Relaxed structures: R-3 CaPtF6(01-12) on P-4m2 InGaP2(100) [zincblende (110)]

3 cells of CaPtF6(01-12) on 4 of InGaP2(100), with [01-1-1] along [001]; the film is strained by +4.8% and −1.2% in the plane and +0.8% along its normal. The learned potential PET-MAD placed the film on the substrate, for up to three pairs of terminations. DFT then relaxed up to 6 Å on each side of the interface, with the rest of the substrate held and the rest of the film rigid, and the same atoms of each slab alone.

The interface (15 Ca, 90 F, 24 Ga, 24 In, 48 P and 15 Pt atoms), relaxed in r2SCAN+rVV10:
216
Lattice="0 5.7092 0 -15.9386 0 0 0 0 56" pbc="T T F"
P -11.959 1.449 6.769
P -7.974 1.449 6.769
P -3.989 1.449 6.769
P -0.005 1.449 6.769
Ga -13.95 2.497 7.464
Ga -9.965 2.497 7.464
Ga -5.981 2.497 7.464
Ga -1.996 2.497 7.464
In -15.937 0.016 8.906
In -11.952 0.016 8.906
In -7.968 0.016 8.906
In -3.983 0.016 8.906
P -13.946 4.179 9.081
P -9.962 4.179 9.081
P -5.977 4.179 9.081
P -1.992 4.179 9.081
P -15.937 1.523 10.99
P -11.952 1.523 10.99
P -7.968 1.523 10.99
P -3.983 1.523 10.99
Ga -13.944 2.837 11.055
Ga -9.959 2.837 11.055
Ga -5.975 2.837 11.055
Ga -1.99 2.837 11.055
In -11.954 0 13.013
In -7.969 0 13.013
In -3.985 0 13.013
In 0 0 13.013
P -13.946 4.161 13.013
P -9.962 4.161 13.013
P -5.977 4.161 13.013
P -1.992 4.161 13.013
P -11.954 1.548 15.005
P -7.969 1.548 15.005
P -3.985 1.548 15.005
P 0 1.548 15.005
Ga -13.946 2.855 15.005
Ga -9.962 2.855 15.005
Ga -5.977 2.855 15.005
Ga -1.992 2.855 15.005
In -11.954 0 16.998
In -7.969 0 16.998
In -3.985 0 16.998
In 0 0 16.998
P -13.946 4.161 16.998
P -9.962 4.161 16.998
P -5.977 4.161 16.998
P -1.992 4.161 16.998
P -11.954 1.548 18.99
P -7.969 1.548 18.99
P -3.985 1.548 18.99
P 0 1.548 18.99
Ga -13.946 2.855 18.99
Ga -9.962 2.855 18.99
Ga -5.977 2.855 18.99
Ga -1.992 2.855 18.99
In -11.954 0 20.983
In -7.969 0 20.983
In -3.985 0 20.983
In 0 0 20.983
P -13.946 4.161 20.983
P -9.962 4.161 20.983
P -5.977 4.161 20.983
P -1.992 4.161 20.983
P -11.954 1.548 22.975
P -7.969 1.548 22.975
P -3.985 1.548 22.975
P 0 1.548 22.975
Ga -13.946 2.855 22.975
Ga -9.962 2.855 22.975
Ga -5.977 2.855 22.975
Ga -1.992 2.855 22.975
P -9.927 4.162 24.937
In -11.943 5.676 24.923
In -15.93 0.003 24.98
In -3.95 0.02 24.997
P -13.941 4.138 24.976
P -5.936 4.148 24.989
P -1.972 4.136 25.013
In -7.923 5.705 24.956
P -11.895 1.557 26.901
P -7.929 1.573 26.948
Ga -9.916 2.874 26.937
P -15.882 1.537 27.014
P -3.944 1.579 27.027
Ga -13.887 2.839 26.997
Ga -5.948 2.891 27.042
Ga -1.93 2.868 27.079
In -11.871 5.376 28.483
In -8.007 5.464 28.646
In -15.754 5.414 28.735
In -3.908 5.465 28.754
P -9.93 3.939 29.019
P -13.786 3.933 29.076
P -5.974 4.083 29.094
P -1.891 4.05 29.143
F -14.454 1.113 30.206
F -8.442 1.09 30.453
F -3.3 1.129 30.506
F -10.865 1.814 31.638
F -15.694 4.955 31.613
F -5.672 1.673 31.665
F -0.512 1.817 31.765
F -4.638 4.82 31.751
F -10.147 4.92 31.774
Pt -14.787 0.888 32.095
Ca -12.003 3.684 32.088
Ca -6.573 3.685 32.095
Pt -9.261 0.875 32.209
Ca -1.536 3.735 32.208
Pt -4.026 0.865 32.289
F -13.121 5.624 32.378
F -13.871 2.539 32.553
F -8.402 2.551 32.682
F -7.692 5.566 32.748
F -3.355 2.604 32.823
F -2.398 0.001 32.91
F -15.229 0.625 33.97
F -4.799 0.593 34.043
F -10.035 0.682 33.976
F -10.97 3.461 34.14
F -5.634 3.451 34.161
F -0.326 3.464 34.158
F -12.515 1.496 35.323
F -7.207 1.493 35.345
F -1.882 1.492 35.339
F -13.25 4.131 35.282
F -7.949 4.118 35.321
F -2.627 4.118 35.303
Ca -9.036 0.292 35.944
Pt -6.382 3.149 35.926
Pt -1.064 3.15 35.925
Pt -11.694 3.151 35.917
Ca -14.343 0.294 35.956
Ca -3.716 0.292 35.961
F -10.903 4.83 36.515
F -5.59 4.83 36.515
F -0.278 4.83 36.515
F -15.457 2.155 36.571
F -10.145 2.155 36.571
F -4.832 2.155 36.571
F -12.49 2.833 37.662
F -7.177 2.833 37.662
F -1.864 2.833 37.662
F -13.531 5.659 37.993
F -8.219 5.659 37.993
F -2.906 5.659 37.993
F -15.874 0.627 39.084
F -10.561 0.627 39.084
F -5.248 0.627 39.084
F -15.117 3.657 39.141
F -9.805 3.657 39.141
F -4.492 3.657 39.141
Ca -11.684 2.488 39.734
Ca -6.371 2.488 39.734
Ca -1.058 2.488 39.734
Pt -14.339 5.342 39.734
Pt -9.026 5.342 39.734
Pt -3.713 5.342 39.734
F -13.56 1.317 40.328
F -8.247 1.317 40.328
F -2.934 1.317 40.328
F -12.801 4.351 40.384
F -7.488 4.351 40.384
F -2.175 4.351 40.384
F -15.146 5.029 41.475
F -9.833 5.029 41.475
F -4.52 5.029 41.475
F -10.875 2.146 41.806
F -5.562 2.146 41.806
F -0.249 2.146 41.806
F -13.218 2.823 42.897
F -7.905 2.823 42.897
F -2.592 2.823 42.897
F -12.461 0.144 42.954
F -7.148 0.144 42.954
F -1.835 0.144 42.954
Pt -11.683 1.829 43.547
Pt -6.37 1.829 43.547
Pt -1.057 1.829 43.547
Ca -14.34 4.684 43.547
Ca -9.027 4.684 43.547
Ca -3.715 4.684 43.547
F -10.877 3.496 44.142
F -5.564 3.496 44.142
F -0.252 3.496 44.142
F -15.448 0.842 44.191
F -10.136 0.842 44.191
F -4.823 0.842 44.191
F -12.545 1.524 45.261
F -7.232 1.524 45.261
F -1.919 1.524 45.261
F -13.537 4.371 45.645
F -8.224 4.371 45.645
F -2.911 4.371 45.645
F -15.183 2.358 46.807
F -9.87 2.358 46.807
F -4.557 2.358 46.807
F -15.922 5.029 46.852
F -10.61 5.029 46.852
F -5.297 5.029 46.852
Ca -11.752 1.191 47.277
Ca -6.439 1.191 47.277
Ca -1.126 1.191 47.277
Pt -14.364 4.015 47.408
Pt -9.051 4.015 47.408
Pt -3.738 4.015 47.408
F -12.798 3.017 47.975
F -7.485 3.017 47.975
F -2.172 3.017 47.975
F -13.521 5.671 48.006
F -8.208 5.671 48.006
F -2.896 5.671 48.006
F -15.199 3.684 49.087
F -9.886 3.684 49.087
F -4.573 3.684 49.087

The strained slab of R-3 CaPtF6(01-12) alone (15 Ca, 90 F and 15 Pt atoms), relaxed in r2SCAN+rVV10:
120
Lattice="0 5.7092 0 -15.9386 0 0 0 0 32" pbc="T T F"
F -2.482 0.787 6.654
F -12.909 0.981 6.708
F -7.55 1.862 7.036
F -9.305 5.169 7.499
F -15.303 2.016 7.638
F -4.804 1.867 7.711
F -10.088 2.09 7.94
F -4.32 4.863 7.905
F -14.752 5.048 7.954
Pt -3.336 0.776 8.358
Pt -13.823 0.999 8.379
Pt -8.561 1.006 8.441
Ca -6.096 3.541 8.394
Ca -0.575 3.711 8.422
Ca -11.068 4.015 8.499
F -2.352 2.4 8.792
F -12.9 2.672 8.777
F -7.041 5.586 8.882
F -1.857 5.414 9.021
F -12.355 5.688 9.135
F -7.886 2.538 9.418
F -9.529 0.218 9.964
F -4.191 0.724 10.138
F -14.74 0.926 10.13
F -10.501 3.374 10.522
F -5.269 3.447 10.478
F -15.845 3.499 10.512
F -1.55 1.462 11.638
F -12.938 4.099 11.604
F -7.634 4.116 11.632
F -2.323 4.098 11.615
F -12.163 1.446 11.66
F -6.87 1.44 11.684
Ca -14.063 0.279 12.175
Ca -8.751 0.271 12.188
Ca -3.429 0.279 12.184
Pt -11.381 3.124 12.229
Pt -6.07 3.129 12.223
Pt -0.755 3.133 12.223
F -15.913 4.812 12.8
F -10.6 4.812 12.8
F -5.287 4.812 12.8
F -15.155 2.136 12.856
F -9.842 2.136 12.856
F -4.529 2.136 12.856
F -12.187 2.814 13.948
F -6.874 2.814 13.948
F -1.561 2.814 13.948
F -13.229 5.64 14.279
F -7.916 5.64 14.279
F -2.603 5.64 14.279
F -15.571 0.608 15.37
F -10.258 0.608 15.37
F -4.946 0.608 15.37
F -14.814 3.639 15.427
F -9.502 3.639 15.427
F -4.189 3.639 15.427
Ca -11.381 2.469 16.02
Ca -6.068 2.469 16.02
Ca -0.755 2.469 16.02
Pt -14.036 5.323 16.02
Pt -8.723 5.323 16.02
Pt -3.41 5.323 16.02
F -13.257 1.299 16.613
F -7.944 1.299 16.613
F -2.631 1.299 16.613
F -12.498 4.332 16.669
F -7.185 4.332 16.669
F -1.872 4.332 16.669
F -14.843 5.01 17.761
F -9.53 5.01 17.761
F -4.217 5.01 17.761
F -15.885 2.127 18.092
F -10.572 2.127 18.092
F -5.259 2.127 18.092
F -12.158 0.126 19.24
F -6.845 0.126 19.24
F -1.532 0.126 19.24
F -12.915 2.804 19.183
F -7.602 2.804 19.183
F -2.289 2.804 19.183
Pt -11.38 1.81 19.832
Pt -6.067 1.81 19.832
Pt -0.754 1.81 19.832
Ca -14.037 4.665 19.833
Ca -8.724 4.665 19.833
Ca -3.412 4.665 19.833
F -15.887 3.477 20.428
F -10.574 3.477 20.428
F -5.261 3.477 20.428
F -15.146 0.824 20.477
F -9.833 0.824 20.477
F -4.52 0.824 20.477
F -12.242 1.506 21.547
F -6.929 1.506 21.547
F -1.617 1.506 21.547
F -13.234 4.352 21.931
F -7.921 4.352 21.931
F -2.608 4.352 21.931
F -14.88 2.339 23.093
F -9.567 2.339 23.093
F -4.254 2.339 23.093
F -15.619 5.01 23.138
F -10.306 5.01 23.138
F -4.994 5.01 23.138
Ca -11.449 1.172 23.563
Ca -6.136 1.172 23.563
Ca -0.823 1.172 23.563
Pt -14.061 3.996 23.693
Pt -8.748 3.996 23.693
Pt -3.435 3.996 23.693
F -12.495 2.998 24.26
F -7.182 2.998 24.26
F -1.869 2.998 24.26
F -13.218 5.652 24.292
F -7.905 5.652 24.292
F -2.592 5.652 24.292
F -14.896 3.665 25.373
F -9.583 3.665 25.373
F -4.27 3.665 25.373

The interface (15 Ca, 90 F, 24 Ga, 24 In, 48 P and 15 Pt atoms), relaxed in r2SCAN+rVV10:
216
Lattice="0 5.7092 0 -15.9386 0 0 0 0 56" pbc="T T F"
P -13.952 3.951 6.947
P -9.967 3.951 6.947
P -5.983 3.951 6.947
P -1.998 3.951 6.947
In -11.96 5.305 7.514
In -7.976 5.305 7.514
In -3.991 5.305 7.514
In -0.006 5.305 7.514
P -11.953 1.534 9.087
P -7.969 1.534 9.087
P -3.984 1.534 9.087
P 0.001 1.534 9.087
Ga -13.944 2.845 9.057
Ga -9.96 2.845 9.057
Ga -5.975 2.845 9.057
Ga -1.99 2.845 9.057
P -13.947 4.134 11.086
P -9.962 4.134 11.086
P -5.978 4.134 11.086
P -1.993 4.134 11.086
In -11.953 5.697 11.119
In -7.968 5.697 11.119
In -3.984 5.697 11.119
In 0.001 5.697 11.119
P -11.954 1.548 13.088
P -7.969 1.548 13.088
P -3.985 1.548 13.088
P 0 1.548 13.088
Ga -13.946 2.855 13.088
Ga -9.962 2.855 13.088
Ga -5.977 2.855 13.088
Ga -1.992 2.855 13.088
In -11.954 0 15.08
In -7.969 0 15.08
In -3.985 0 15.08
In 0 0 15.08
P -13.946 4.161 15.08
P -9.962 4.161 15.08
P -5.977 4.161 15.08
P -1.992 4.161 15.08
P -11.954 1.548 17.072
P -7.969 1.548 17.072
P -3.985 1.548 17.072
P 0 1.548 17.072
Ga -13.946 2.855 17.072
Ga -9.962 2.855 17.072
Ga -5.977 2.855 17.072
Ga -1.992 2.855 17.072
In -11.954 0 19.065
In -7.969 0 19.065
In -3.985 0 19.065
In 0 0 19.065
P -13.946 4.161 19.065
P -9.962 4.161 19.065
P -5.977 4.161 19.065
P -1.992 4.161 19.065
P -11.954 1.548 21.057
P -7.969 1.548 21.057
P -3.985 1.548 21.057
P 0 1.548 21.057
Ga -13.946 2.855 21.057
Ga -9.962 2.855 21.057
Ga -5.977 2.855 21.057
Ga -1.992 2.855 21.057
In -11.954 0 23.049
In -7.969 0 23.049
In -3.985 0 23.049
In 0 0 23.049
P -13.946 4.161 23.049
P -9.962 4.161 23.049
P -5.977 4.161 23.049
P -1.992 4.161 23.049
P -7.951 1.551 25.028
Ga -13.95 2.839 25.02
Ga -9.964 2.814 24.97
Ga -5.944 2.842 25.007
Ga -1.974 2.86 25.043
P -15.931 1.514 25.113
P -11.958 1.518 25.075
P -3.961 1.528 25.087
P -9.932 4.172 26.902
In -7.95 0.007 27.038
P -13.925 4.161 27.002
P -5.959 4.202 26.955
P -1.979 4.222 27.019
In -11.927 5.686 27.122
In -15.902 0.036 27.229
In -3.987 0.061 27.191
Ga -9.893 2.487 28.475
Ga -6.09 2.668 28.705
Ga -13.783 2.619 28.775
Ga -1.956 2.699 28.804
P -11.798 1.393 29.225
P -7.986 1.365 29.153
P -4.047 1.587 29.229
P -15.871 1.538 29.298
F -12.931 4.139 30.064
F -6.611 4.016 30.309
F -1.621 4.102 30.329
F -9.022 4.88 31.541
F -3.898 4.697 31.601
F -13.858 2.269 31.663
F -2.77 2.14 31.811
F -8.341 2.268 31.835
F -14.698 4.873 31.794
Ca -10.2 1.041 32.016
Pt -13.007 3.964 32.003
Ca -4.708 1.047 32.082
Pt -7.415 3.937 32.107
F -11.305 3.032 32.217
Pt -2.218 3.939 32.188
Ca -15.655 1.118 32.275
F -12.11 5.646 32.379
F -6.553 5.632 32.485
F -1.591 0.006 32.623
F -5.855 2.927 32.688
F -0.565 3.136 32.825
F -13.269 3.753 33.908
F -8.133 3.867 33.904
F -2.894 3.757 33.987
F -14.343 0.846 34.137
F -9.119 0.846 34.089
F -3.74 0.839 34.132
F -11.38 1.5 35.234
F -0.734 1.502 35.208
F -6.071 1.492 35.264
F -10.638 4.579 35.273
F -5.332 4.58 35.29
F -0.004 4.58 35.275
Pt -15.123 0.525 35.878
Pt -9.821 0.526 35.867
Pt -4.507 0.524 35.881
Ca -12.463 3.376 35.91
Ca -7.168 3.376 35.876
Ca -1.84 3.373 35.905
F -14.343 2.205 36.467
F -9.03 2.205 36.467
F -3.717 2.205 36.467
F -13.584 5.239 36.523
F -8.271 5.239 36.523
F -2.958 5.239 36.523
F -15.929 0.208 37.615
F -10.616 0.208 37.615
F -5.303 0.208 37.615
F -11.658 3.034 37.946
F -6.345 3.034 37.946
F -1.032 3.034 37.946
F -14.001 3.711 39.037
F -8.688 3.711 39.037
F -3.375 3.711 39.037
F -13.244 1.032 39.094
F -7.931 1.032 39.094
F -2.618 1.032 39.094
Pt -12.466 2.717 39.687
Pt -7.153 2.717 39.687
Pt -1.84 2.717 39.687
Ca -15.123 5.572 39.687
Ca -9.81 5.572 39.687
Ca -4.498 5.572 39.687
F -10.928 1.726 40.336
F -5.615 1.726 40.336
F -0.302 1.726 40.336
F -11.686 4.401 40.28
F -6.374 4.401 40.28
F -1.061 4.401 40.28
F -13.273 2.404 41.427
F -7.96 2.404 41.427
F -2.647 2.404 41.427
F -14.315 5.23 41.759
F -9.002 5.23 41.759
F -3.689 5.23 41.759
F -11.345 0.198 42.85
F -6.032 0.198 42.85
F -0.719 0.198 42.85
F -15.9 3.228 42.907
F -10.588 3.228 42.907
F -5.275 3.228 42.907
Ca -12.467 2.059 43.5
Ca -7.154 2.059 43.5
Ca -1.841 2.059 43.5
Pt -15.122 4.913 43.499
Pt -9.809 4.913 43.499
Pt -4.497 4.913 43.499
F -14.317 0.871 44.095
F -9.004 0.871 44.095
F -3.691 0.871 44.095
F -13.575 3.926 44.144
F -8.262 3.926 44.144
F -2.949 3.926 44.144
F -10.672 4.608 45.214
F -5.359 4.608 45.214
F -0.046 4.608 45.214
F -11.664 1.746 45.598
F -6.351 1.746 45.598
F -1.038 1.746 45.598
F -14.049 2.403 46.804
F -8.736 2.403 46.804
F -3.423 2.403 46.804
F -13.309 5.442 46.76
F -7.997 5.442 46.76
F -2.684 5.442 46.76
Ca -15.191 4.275 47.23
Ca -9.878 4.275 47.23
Ca -4.565 4.275 47.23
Pt -12.491 1.39 47.36
Pt -7.178 1.39 47.36
Pt -1.865 1.39 47.36
F -10.925 0.392 47.927
F -5.612 0.392 47.927
F -0.299 0.392 47.927
F -11.648 3.046 47.959
F -6.335 3.046 47.959
F -1.022 3.046 47.959
F -13.326 1.058 49.04
F -8.013 1.058 49.04
F -2.7 1.058 49.04
